Relaxed structures: I4/mmm Y2BiO2(101) on Pmc21 AlGaN2(100) [wurtzite (11-20)]

3 cells of Y2BiO2(101) on 3 of AlGaN2(100), with [11-1] along [01-1]; the film is strained by +3.1% and −0.2% in the plane and −0.8% along its normal. The learned potential PET-MAD placed the film on the substrate, for up to three pairs of terminations. DFT then relaxed up to 6 Å on each side of the interface, with the rest of the substrate held and the rest of the film rigid, and the same atoms of each slab alone.

The interface (36 Al, 12 Bi, 36 Ga, 72 N, 24 O and 24 Y atoms), relaxed in r2SCAN+rVV10:
204
Lattice="5.0877 5.4351 0 -10.1755 5.4351 0 0 0 46.08" pbc="T T F"
N 0.616 0.947 7.095
N -7.017 4.485 7.095
N -1.93 4.485 7.095
N 3.158 4.485 7.095
N -4.472 6.382 7.095
N 0.616 6.382 7.095
Ga -5.208 4.695 7.274
Ga -0.12 4.695 7.274
Ga -7.752 6.171 7.274
Ga -2.664 6.171 7.274
Ga 2.424 6.171 7.274
Ga -5.208 10.13 7.274
N -1.884 1.845 8.627
Al 0.004 1.836 8.602
N -4.431 3.588 8.628
Al -2.543 3.597 8.601
N 0.656 3.588 8.628
Al 2.545 3.597 8.601
N -6.972 7.28 8.627
Al -5.084 7.271 8.602
N -1.884 7.28 8.627
Al 0.004 7.271 8.602
N -4.432 9.024 8.628
Al -2.543 9.032 8.601
N 0.579 0.953 10.204
N -7.054 4.481 10.203
Ga -5.092 4.528 10.228
N -1.966 4.481 10.203
Ga -0.004 4.528 10.228
N 3.122 4.481 10.203
Ga -7.635 6.341 10.228
Ga -2.547 6.341 10.228
Ga 2.541 6.341 10.228
N -4.509 6.388 10.204
N 0.579 6.388 10.204
Ga -5.092 9.963 10.228
N -1.894 1.85 11.777
Al -0.002 1.818 11.779
N -4.438 3.585 11.778
Al -2.546 3.617 11.779
N 0.649 3.585 11.778
Al 2.541 3.617 11.779
N -6.981 7.285 11.777
Al -5.09 7.253 11.779
N -1.894 7.285 11.777
Al -0.002 7.253 11.779
N -4.438 9.02 11.778
Al -2.546 9.052 11.779
N 0.58 0.944 13.347
N -7.051 4.491 13.347
Ga -5.09 4.52 13.347
N -1.963 4.491 13.347
Ga -0.002 4.52 13.347
N 3.124 4.491 13.347
Ga -7.634 6.35 13.347
N -4.507 6.379 13.347
Ga -2.546 6.35 13.347
N 0.58 6.379 13.347
Ga 2.542 6.35 13.347
Ga -5.09 9.955 13.347
Al 0 1.816 14.917
N -1.889 1.854 14.917
N -4.433 3.581 14.917
Al -2.544 3.619 14.917
N 0.655 3.581 14.917
Al 2.544 3.619 14.917
N -6.977 7.289 14.917
Al -5.088 7.251 14.917
N -1.889 7.289 14.917
Al 0 7.251 14.917
N -4.433 9.017 14.917
Al -2.544 9.054 14.917
N 0.58 0.944 16.488
N -7.051 4.491 16.488
Ga -5.09 4.52 16.488
N -1.963 4.491 16.488
Ga -0.002 4.52 16.488
N 3.124 4.491 16.488
Ga -7.634 6.35 16.488
N -4.507 6.379 16.488
Ga -2.546 6.35 16.488
N 0.58 6.379 16.488
Ga 2.542 6.35 16.488
Ga -5.09 9.955 16.488
Al 0 1.816 18.059
N -1.889 1.854 18.059
N -4.433 3.581 18.059
Al -2.544 3.619 18.059
N 0.655 3.581 18.059
Al 2.544 3.619 18.059
N -6.977 7.289 18.059
Al -5.088 7.251 18.059
N -1.889 7.289 18.059
Al 0 7.251 18.059
N -4.433 9.017 18.059
Al -2.544 9.054 18.059
N 0.582 0.935 19.622
N -7.039 4.498 19.612
Ga -5.08 4.511 19.644
N -1.967 4.483 19.649
Ga -0.006 4.521 19.627
N 3.124 4.495 19.625
Ga -2.55 6.342 19.616
Ga 2.541 6.349 19.636
Ga -7.632 6.352 19.631
N -4.504 6.368 19.618
N 0.582 6.375 19.631
Ga -5.093 9.95 19.628
N -1.9 1.827 21.232
Al -0.001 1.815 21.175
N -4.441 3.572 21.227
Al -2.557 3.59 21.213
N 0.636 3.586 21.195
Al 2.534 3.617 21.187
Al -5.096 7.244 21.176
Al -0.001 7.238 21.208
N -6.983 7.29 21.195
N -1.895 7.271 21.186
N -4.432 9.018 21.199
Al -2.538 9.056 21.153
N 0.621 0.951 22.742
N -7.013 4.53 22.714
N -4.509 6.338 22.727
Ga -2.579 6.297 22.725
Ga -0.023 4.499 22.791
N 3.121 4.491 22.751
N 0.546 6.343 22.793
Ga 2.514 6.308 22.834
Ga -7.586 6.384 22.827
Ga -5.102 9.995 22.782
N -1.989 4.436 22.851
Ga -5.065 4.479 22.873
Al -2.685 8.954 24.014
Al -0.081 1.9 24.145
Al -5.029 7.364 24.201
Al -2.658 3.343 24.274
N 0.666 3.54 24.309
Al 2.541 3.571 24.27
Al -0.161 7.234 24.308
N -2.015 7.308 24.256
N -4.429 9.131 24.327
N -1.852 1.719 24.431
N -4.456 3.47 24.417
N -6.895 7.317 24.351
O -0.202 6.3 25.839
O -4.545 6.826 25.81
O 2.77 4.166 25.952
Y -2.598 6.172 26.227
Y 0.575 4.325 26.461
Y -6.403 7.589 26.667
Y 3.574 5.688 27.413
Y 0.282 7.725 27.532
O -2.01 7.683 27.648
Y -3.251 9.503 27.618
O 1.439 5.817 27.835
O -5.409 9.242 27.781
Bi -2.001 3.756 28.288
Bi 1.206 1.767 28.412
Bi -5.365 5.447 28.794
O 3.354 5.314 29.614
O -0.056 7.165 29.613
O -3.451 8.954 29.654
Y 1.166 5.322 30.005
Y -2.237 7.126 29.976
Y -5.653 8.909 30.047
Y -0.945 1.386 31.155
Y -4.337 3.198 31.155
Y -7.728 5.009 31.155
O 1.935 6.784 31.471
O -1.456 8.596 31.471
O -4.848 10.408 31.471
Bi 2.064 2.949 32.392
Bi -1.327 4.76 32.392
Bi -4.719 6.572 32.392
O -1.203 0.928 33.311
O -4.595 2.74 33.311
O -7.987 4.551 33.311
Y 1.676 6.325 33.629
Y -1.716 8.136 33.629
Y -5.107 9.948 33.629
Y -0.431 2.381 34.807
Y -3.823 4.192 34.807
Y -7.215 6.004 34.807
O -2.631 2.341 35.143
O -6.022 4.152 35.143
O -9.414 5.964 35.143
Bi 2.57 3.907 36.064
Bi -0.822 5.718 36.064
Bi -4.214 7.53 36.064
O -0.645 1.976 36.981
O -4.037 3.787 36.981
O -7.429 5.599 36.981
Y -2.843 1.945 37.348
Y -6.234 3.756 37.348
Y -9.626 5.568 37.348
Y 0.022 3.231 38.613
Y -3.37 5.043 38.613
Y -6.762 6.854 38.613
O 1.264 1.47 38.922
O -2.128 3.282 38.922
O -5.52 5.094 38.922
Bi 2.979 4.671 39.068
Bi -0.413 6.482 39.068
Bi -3.805 8.294 39.068

The strained slab of I4/mmm Y2BiO2(101) alone (12 Bi, 24 O and 24 Y atoms), relaxed in r2SCAN+rVV10:
60
Lattice="5.0877 5.4351 0 -10.1755 5.4351 0 0 0 26.88" pbc="T T F"
O 2.679 4.179 6.881
O -0.713 5.99 6.882
O -4.105 7.801 6.882
Y 0.536 4.248 7.343
Y -2.855 6.059 7.344
Y -6.247 7.871 7.344
Y 3.444 5.611 8.49
Y 0.053 7.423 8.49
Y -3.339 9.234 8.49
O 1.255 5.594 8.799
O -2.137 7.405 8.799
O -5.528 9.217 8.799
Bi 1.32 1.642 9.228
Bi -2.071 3.453 9.227
Bi -5.463 5.266 9.228
O 3.234 5.214 10.618
O -0.158 7.026 10.618
O -3.55 8.838 10.618
Y 1.042 5.193 11.033
Y -2.35 7.004 11.033
Y -5.742 8.816 11.033
Y -1.03 1.31 12.103
Y -4.421 3.121 12.103
Y -7.813 4.933 12.103
O 1.85 6.708 12.42
O -1.541 8.52 12.42
O -4.933 10.332 12.42
Bi 1.98 2.872 13.341
Bi -1.412 4.684 13.341
Bi -4.804 6.496 13.341
O -1.288 0.852 14.259
O -4.68 2.663 14.259
O -8.072 4.475 14.259
Y 1.591 6.248 14.577
Y -1.801 8.06 14.577
Y -5.192 9.872 14.577
Y -0.516 2.304 15.755
Y -3.908 4.116 15.755
Y -7.299 5.928 15.755
O -2.716 2.264 16.091
O -6.107 4.076 16.091
O -9.499 5.888 16.091
Bi 2.485 3.83 17.012
Bi -0.907 5.642 17.012
Bi -4.299 7.454 17.012
O -0.73 1.899 17.929
O -4.122 3.711 17.929
O -7.514 5.523 17.929
Y -2.928 1.868 18.297
Y -6.319 3.68 18.297
Y -9.711 5.492 18.297
Y -0.063 3.155 19.561
Y -3.455 4.966 19.561
Y -6.846 6.778 19.561
O 1.179 1.394 19.871
O -2.213 3.206 19.871
O -5.604 5.017 19.871
Bi 2.894 4.595 20.017
Bi -0.498 6.406 20.017
Bi -3.89 8.218 20.017

The interface (36 Al, 12 Bi, 36 Ga, 72 N, 24 O and 24 Y atoms), relaxed in r2SCAN+rVV10:
204
Lattice="5.0877 5.4351 0 -10.1755 5.4351 0 0 0 46.08" pbc="T T F"
N -1.853 1.844 7.046
N -4.398 3.591 7.047
N 0.689 3.591 7.047
N -6.941 7.279 7.046
N -1.854 7.279 7.046
N -4.398 9.027 7.047
Al -0.094 1.993 7.258
Al -2.639 3.441 7.262
Al 2.449 3.441 7.262
Al -5.182 7.428 7.258
Al -0.094 7.428 7.258
Al -2.639 8.876 7.262
N 0.597 0.937 8.615
N -7.035 4.497 8.616
Ga -5.078 4.534 8.564
N -1.947 4.497 8.616
Ga 0.01 4.534 8.564
N 3.14 4.497 8.616
Ga -7.622 6.335 8.563
Ga -2.534 6.335 8.563
Ga 2.554 6.335 8.563
N -4.49 6.372 8.615
N 0.597 6.372 8.615
Ga -5.078 9.969 8.564
N -1.893 1.841 10.181
Al 0.003 1.819 10.205
N -4.438 3.593 10.18
Al -2.542 3.615 10.206
N 0.65 3.593 10.18
Al 2.546 3.615 10.206
N -6.981 7.277 10.181
Al -5.085 7.254 10.205
N -1.893 7.277 10.181
Al 0.003 7.254 10.205
N -4.438 9.028 10.18
Al -2.542 9.05 10.206
N 0.588 0.94 11.758
N -7.043 4.494 11.759
Ga -5.084 4.521 11.755
N -1.956 4.494 11.759
Ga 0.004 4.521 11.755
N 3.132 4.494 11.759
Ga -7.629 6.348 11.755
Ga -2.541 6.348 11.755
Ga 2.547 6.348 11.755
N -4.5 6.375 11.758
N 0.588 6.375 11.758
Ga -5.084 9.956 11.755
Al 0 1.816 13.323
N -1.889 1.854 13.323
N -4.433 3.581 13.323
Al -2.544 3.619 13.323
N 0.655 3.581 13.323
Al 2.544 3.619 13.323
N -6.977 7.289 13.323
Al -5.088 7.251 13.323
N -1.889 7.289 13.323
Al 0 7.251 13.323
N -4.433 9.017 13.323
Al -2.544 9.054 13.323
N 0.58 0.944 14.894
N -7.051 4.491 14.894
Ga -5.09 4.52 14.894
N -1.963 4.491 14.894
Ga -0.002 4.52 14.894
N 3.124 4.491 14.894
Ga -7.634 6.35 14.894
N -4.507 6.379 14.894
Ga -2.546 6.35 14.894
N 0.58 6.379 14.894
Ga 2.542 6.35 14.894
Ga -5.09 9.955 14.894
Al 0 1.816 16.465
N -1.889 1.854 16.465
N -4.433 3.581 16.465
Al -2.544 3.619 16.465
N 0.655 3.581 16.465
Al 2.544 3.619 16.465
N -6.977 7.289 16.465
Al -5.088 7.251 16.465
N -1.889 7.289 16.465
Al 0 7.251 16.465
N -4.433 9.017 16.465
Al -2.544 9.054 16.465
N 0.58 0.944 18.036
N -7.051 4.491 18.036
Ga -5.09 4.52 18.036
N -1.963 4.491 18.036
Ga -0.002 4.52 18.036
N 3.124 4.491 18.036
Ga -7.634 6.35 18.036
N -4.507 6.379 18.036
Ga -2.546 6.35 18.036
N 0.58 6.379 18.036
Ga 2.542 6.35 18.036
Ga -5.09 9.955 18.036
N -1.901 1.839 19.612
Al -0.011 1.823 19.599
N -4.433 3.586 19.611
Al -2.542 3.61 19.599
N 0.651 3.588 19.61
Al 2.541 3.621 19.616
Al -5.088 7.25 19.605
Al 0.01 7.248 19.619
N -6.977 7.289 19.602
N -1.883 7.295 19.594
N -4.43 9.017 19.6
Al -2.537 9.062 19.612
Ga -2.532 6.356 21.137
Ga -5.093 9.971 21.139
N 0.575 0.951 21.156
N -7.04 4.507 21.178
Ga -5.087 4.522 21.176
N -1.963 4.495 21.157
Ga -0.001 4.519 21.188
N 3.122 4.473 21.205
Ga 2.529 6.33 21.204
Ga -7.643 6.357 21.162
N -4.495 6.385 21.178
N 0.575 6.375 21.194
Al -0.053 1.806 22.737
Al -2.553 3.572 22.703
N -6.971 7.299 22.735
Al -5.085 7.312 22.742
N -1.832 7.324 22.71
N -4.379 9.04 22.71
N -1.921 1.817 22.774
N -4.43 3.577 22.769
N 0.618 3.556 22.781
Al 2.504 3.611 22.813
Al 0.06 7.215 22.845
Al -2.482 9.083 22.788
Ga -2.661 6.281 24.009
Ga -5.241 10.015 24.075
N 0.593 0.852 24.206
N -2.074 4.539 24.224
Ga -5.02 4.711 24.204
Ga -7.673 6.291 24.19
N -6.941 4.519 24.33
Ga -0.139 4.554 24.264
N -4.464 6.542 24.299
N 3.138 4.371 24.399
N 0.591 6.286 24.372
Ga 2.535 6.229 24.53
O -0.309 3.523 25.889
O -7.586 6.768 26.042
Y -2.673 3.292 26.115
O -4.488 4.475 26.064
Y 0.352 1.506 26.377
Y -6.612 4.764 26.624
Y -3.557 6.331 27.449
Y -6.799 8.255 27.472
Y 0.127 4.834 27.594
O -2.124 4.696 27.731
O 1.251 2.915 27.892
O -5.67 6.359 27.856
Bi -4.077 9.812 28.52
Bi 2.964 6.312 28.566
Bi -0.479 7.948 28.678
O -3.616 6.07 29.63
O -0.201 4.285 29.694
O -6.987 7.877 29.685
Y 1.001 2.438 30.048
Y -2.378 4.263 29.999
Y -5.804 6.045 30.084
Y 0.59 5.739 31.221
Y -2.802 7.551 31.221
Y -6.194 9.363 31.221
O 1.774 3.891 31.537
O -1.618 5.703 31.537
O -5.01 7.514 31.537
Bi -1.489 1.867 32.458
Bi -4.881 3.678 32.458
Bi -8.272 5.49 32.458
O 0.331 5.281 33.377
O -3.061 7.093 33.377
O -6.453 8.905 33.377
Y 1.515 3.431 33.695
Y -1.877 5.243 33.695
Y -5.269 7.054 33.695
Y 4.495 4.922 34.873
Y 1.104 6.734 34.873
Y -2.288 8.546 34.873
O 2.296 4.882 35.209
O -1.096 6.694 35.209
O -4.488 8.505 35.209
Bi -0.983 2.825 36.13
Bi -4.375 4.636 36.13
Bi -7.767 6.448 36.13
O 0.889 6.329 37.047
O -2.503 8.14 37.047
O -5.894 9.952 37.047
Y 2.084 4.486 37.414
Y -1.308 6.298 37.414
Y -4.7 8.11 37.414
Y -0.139 0.337 38.679
Y -3.531 2.149 38.679
Y -6.923 3.961 38.679
O 2.799 5.824 38.988
O -0.593 7.635 38.988
O -3.985 9.447 38.988
Bi -0.575 3.589 39.134
Bi -3.967 5.401 39.134
Bi -7.358 7.212 39.134

The interface (36 Al, 12 Bi, 36 Ga, 72 N, 24 O and 24 Y atoms), relaxed in r2SCAN+rVV10:
204
Lattice="5.0877 5.4351 0 -10.1755 5.4351 0 0 0 46.08" pbc="T T F"
N 0.616 0.947 6.891
N -7.017 4.485 6.891
N -1.93 4.485 6.891
N 3.158 4.485 6.891
N -4.472 6.382 6.891
N 0.616 6.382 6.891
Ga -5.208 4.695 7.07
Ga -0.12 4.695 7.07
Ga -7.752 6.171 7.071
Ga -2.664 6.171 7.071
Ga 2.424 6.171 7.071
Ga -5.208 10.13 7.07
N -1.884 1.845 8.423
Al 0.004 1.836 8.398
N -4.431 3.588 8.424
Al -2.543 3.597 8.397
N 0.656 3.588 8.424
Al 2.545 3.597 8.397
N -6.972 7.28 8.423
Al -5.084 7.271 8.398
N -1.884 7.28 8.423
Al 0.004 7.271 8.398
N -4.432 9.024 8.424
Al -2.543 9.032 8.397
N 0.579 0.953 10.001
N -7.054 4.481 10
Ga -5.092 4.528 10.024
N -1.966 4.481 10
Ga -0.004 4.528 10.024
N 3.122 4.481 10
Ga -7.635 6.341 10.024
Ga -2.547 6.341 10.024
Ga 2.541 6.341 10.024
N -4.509 6.388 10.001
N 0.579 6.388 10.001
Ga -5.092 9.963 10.024
N -1.894 1.85 11.574
Al -0.002 1.818 11.575
N -4.438 3.585 11.574
Al -2.546 3.617 11.575
N 0.649 3.585 11.574
Al 2.541 3.617 11.575
N -6.981 7.285 11.574
Al -5.09 7.253 11.575
N -1.894 7.285 11.574
Al -0.002 7.253 11.575
N -4.438 9.02 11.574
Al -2.546 9.052 11.575
N 0.58 0.944 13.143
N -7.051 4.491 13.143
Ga -5.09 4.52 13.143
N -1.963 4.491 13.143
Ga -0.002 4.52 13.143
N 3.124 4.491 13.143
Ga -7.634 6.35 13.143
N -4.507 6.379 13.143
Ga -2.546 6.35 13.143
N 0.58 6.379 13.143
Ga 2.542 6.35 13.143
Ga -5.09 9.955 13.143
Al 0 1.816 14.714
N -1.889 1.854 14.714
N -4.433 3.581 14.714
Al -2.544 3.619 14.714
N 0.655 3.581 14.714
Al 2.544 3.619 14.714
N -6.977 7.289 14.714
Al -5.088 7.251 14.714
N -1.889 7.289 14.714
Al 0 7.251 14.714
N -4.433 9.017 14.714
Al -2.544 9.054 14.714
N 0.58 0.944 16.284
N -7.051 4.491 16.284
Ga -5.09 4.52 16.284
N -1.963 4.491 16.284
Ga -0.002 4.52 16.284
N 3.124 4.491 16.284
Ga -7.634 6.35 16.284
N -4.507 6.379 16.284
Ga -2.546 6.35 16.284
N 0.58 6.379 16.284
Ga 2.542 6.35 16.284
Ga -5.09 9.955 16.284
Al 0 1.816 17.855
N -1.889 1.854 17.855
N -4.433 3.581 17.855
Al -2.544 3.619 17.855
N 0.655 3.581 17.855
Al 2.544 3.619 17.855
N -6.977 7.289 17.855
Al -5.088 7.251 17.855
N -1.889 7.289 17.855
Al 0 7.251 17.855
N -4.433 9.017 17.855
Al -2.544 9.054 17.855
N 0.588 0.942 19.421
N -7.052 4.492 19.437
Ga -5.097 4.525 19.418
N -1.956 4.502 19.406
Ga 0 4.518 19.424
N 3.135 4.496 19.419
Ga -7.63 6.349 19.424
Ga 2.547 6.349 19.424
N -4.503 6.379 19.439
Ga -2.543 6.358 19.435
N 0.588 6.371 19.413
Ga -5.079 9.955 19.43
Al -0.001 1.818 20.984
N -1.893 1.852 20.986
N -4.446 3.587 20.984
Al -2.551 3.623 20.956
N 0.657 3.584 20.995
Al 2.55 3.628 20.98
Al -0.008 7.244 20.963
N -6.965 7.295 20.986
Al -5.075 7.263 21.009
N -1.898 7.287 21.009
N -4.434 9.025 21.001
Al -2.541 9.058 21.03
N 0.624 0.928 22.534
N -1.98 4.51 22.504
Ga -5.105 4.556 22.548
Ga -7.603 6.344 22.546
N 0.593 6.335 22.534
N -7.03 4.511 22.611
Ga -0.044 4.496 22.58
N 3.141 4.514 22.566
N -4.514 6.408 22.648
Ga -2.55 6.366 22.64
Ga 2.557 6.362 22.602
Ga -5.037 9.953 22.617
Al -0.141 7.364 23.863
N -4.432 3.533 24.046
Al -2.584 3.499 23.95
Al 2.404 3.57 23.962
Al -0.046 1.719 24.06
N -1.857 1.845 24.12
N 0.593 3.535 24.139
N -6.946 7.379 24.083
Al -5.09 7.522 24.087
N -1.885 7.29 24.153
Al -2.494 9.024 24.245
N -4.333 9.147 24.173
O -2.33 4.314 25.51
O 0.412 1.28 25.806
O -6.782 4.408 25.76
Y -4.404 4.712 25.951
Y -7.603 6.452 26.018
Y -0.543 3.432 26.194
Bi -4.808 7.57 27.356
Bi 2.227 4.018 27.656
O -4.706 3.65 27.832
Y -0.192 0.305 27.872
O -1.429 2.129 27.854
Bi -1.488 5.999 27.936
O -8.199 5.525 27.95
Y -1.9 9.13 28.048
Y 1.516 7.244 28.38
Y -4.117 5.023 29.633
Y -7.492 6.801 29.637
Y -0.674 3.273 29.691
O 0.437 1.344 29.808
O -6.325 4.884 29.833
O -2.92 3.144 29.915
Bi -1.041 6.608 30.983
Bi 2.359 4.837 31.147
Bi -4.443 8.432 31.12
O -0.984 2.685 31.754
O -4.376 4.496 31.754
O -7.768 6.308 31.754
Y 0.2 0.835 32.072
Y -3.192 2.646 32.072
Y -6.584 4.458 32.072
Y -0.207 4.112 33.275
Y -3.599 5.924 33.275
Y -6.99 7.736 33.275
O 0.977 2.264 33.592
O -2.414 4.075 33.592
O -5.806 5.887 33.592
Bi 2.803 5.675 34.513
Bi -0.589 7.486 34.513
Bi -3.981 9.298 34.513
O -0.462 3.65 35.469
O -3.853 5.462 35.469
O -7.245 7.273 35.469
Y 0.693 1.732 35.677
Y -2.699 3.544 35.677
Y -6.091 5.355 35.677
Y 0.197 4.887 37.212
Y -3.195 6.699 37.212
Y -6.587 8.51 37.212
O 1.393 3.044 37.347
O -1.998 4.856 37.347
O -5.39 6.668 37.347
Bi 3.171 6.379 37.933
Bi -0.221 8.191 37.933
Bi -3.613 10.002 37.933
Y 0.968 2.244 39.24
Y -2.424 4.056 39.24
Y -5.816 5.868 39.24
O -0.267 4.018 39.314
O -3.658 5.83 39.314
O -7.05 7.642 39.314

The strained slab of I4/mmm Y2BiO2(101) alone (12 Bi, 24 O and 24 Y atoms), relaxed in r2SCAN+rVV10:
60
Lattice="5.0877 5.4351 0 -10.1755 5.4351 0 0 0 26.88" pbc="T T F"
O 0.498 1.37 6.81
O -2.894 3.181 6.81
O -6.286 4.992 6.81
Y -0.733 3.147 6.873
Y -4.124 4.958 6.873
Y -7.516 6.769 6.872
Bi 2.136 4.428 8.096
Bi -1.258 6.241 8.096
Bi -4.651 8.053 8.096
O -1.158 2.349 8.779
O -4.55 4.16 8.779
O -7.942 5.972 8.779
Y 0.04 0.513 8.893
Y -3.352 2.324 8.895
Y -6.744 4.136 8.894
Y -0.442 3.691 10.432
Y -3.834 5.502 10.432
Y -7.226 7.314 10.432
O 0.717 1.777 10.638
O -2.675 3.588 10.638
O -6.067 5.4 10.638
Bi 2.597 5.278 11.912
Bi -0.795 7.09 11.911
Bi -4.187 8.902 11.912
O -0.736 3.134 12.513
O -4.127 4.946 12.513
O -7.519 6.757 12.513
Y 0.448 1.284 12.831
Y -2.944 3.095 12.831
Y -6.336 4.907 12.831
Y 0.042 4.561 14.034
Y -3.35 6.373 14.034
Y -6.742 8.185 14.034
O 1.226 2.713 14.35
O -2.166 4.524 14.35
O -5.558 6.336 14.35
Bi 3.051 6.124 15.271
Bi -0.341 7.936 15.271
Bi -3.733 9.747 15.271
O -0.213 4.099 16.227
O -3.605 5.911 16.227
O -6.997 7.723 16.227
Y 0.941 2.181 16.436
Y -2.451 3.993 16.436
Y -5.843 5.804 16.436
Y 0.445 5.336 17.97
Y -2.946 7.148 17.97
Y -6.338 8.96 17.97
O 1.642 3.493 18.106
O -1.75 5.305 18.106
O -5.142 7.117 18.106
Bi -1.669 1.393 18.692
Bi -5.06 3.205 18.692
Bi -8.452 5.016 18.692
Y 1.216 2.693 19.999
Y -2.176 4.505 19.999
Y -5.568 6.317 19.999
O -0.018 4.467 20.072
O -3.41 6.279 20.072
O -6.802 8.091 20.072
